Ta6Sn2As (P-62m)

This crystal was derived from Hf6Sb2As (P-62m; itself a constructed crystal) by replacing Sb by Sn, then replacing Hf by Ta.

Structure relaxed by r2SCAN in our DFT code. Also run on that structure: r2SCAN+SOC (our DFT code). Relaxed separately: the hybrid HSE06 (our DFT code) and PBEsol (our DFT code).

Computing times, on virtual CPUs of a shared AMD EPYC server
Method | k-points | One run
r2SCAN (our DFT code) | 5×5×8 | 55 s on 1 CPU
r2SCAN (GPAW) | 5×5×8 | not given
PBEsol (our DFT code) | 5×5×8 | 31 s on 1 CPU
MGGAC (VASP) | 5×5×8 | not given
r2SCAN+SOC (our DFT code) | 5×5×8 | 2.3 min on 4 CPUs
HSE06 (our DFT code) | 5×5×8 | 98 s on 6 CPUs
HSEsol (our DFT code) | 5×5×8 | 76 s on 6 CPUs
One run is the wall time to compute the 9-atom cell from scratch, at fixed geometry with those k-points, plus any analysis of its bands, orbitals and charges, which differs between methods.

HSE06 tends to make a metal's bands too wide and its moments too large, so a GGA is often nearer to measurement. The density of states is a broadened average over interpolated bands, and can be 20% or more from the value at the Fermi level itself.

The crystal is hexagonal (P-62m). Its primitive cell in extended XYZ format, in Å:
9
Lattice="7.5242 0 0 -3.7621 6.5161 0 0 0 3.3623" pbc="T T T"
As 0 0 1.681
Sn 3.762 2.172 0
Sn 0 4.344 0
Ta -2.803 4.854 0
Ta 5.605 0 0
Ta 0.96 1.662 0
Ta -1.39 2.408 1.681
Ta 2.78 0 1.681
Ta 2.372 4.108 1.681

At 0 K, PBEsol finds no imaginary vibration at the zone centre, though the machine-learned potential PET-MAD-S 1.6 finds it unstable, with imaginary vibration in a supercell of 36 atoms (down to 48i cm⁻¹).

Property | Method and value
Formation energy (eV/atom) | r2SCAN gives −0.085, HSE06 gives −0.159, PBEsol gives −0.105
Volume per atom (Å³) | r2SCAN gives 18.32, HSE06 gives 18.25, PBEsol gives 18.01
Bulk modulus (GPa) | PBEsol gives 185
Density of states at E_F (states/eV per atom) | r2SCAN gives 0.77, HSE06 gives 0.65, PBEsol gives 0.82, r2SCAN+SOC gives 0.65
Shear modulus (GPa) | PBEsol gives 67
Debye temperature from elasticity (K) | PBEsol gives 276
Highest phonon at Γ (cm⁻¹) | PBEsol gives 297

It has no band gap in r2SCAN, and the states at the Fermi level are mainly Ta d. It has none in HSE06 or HSEsol either.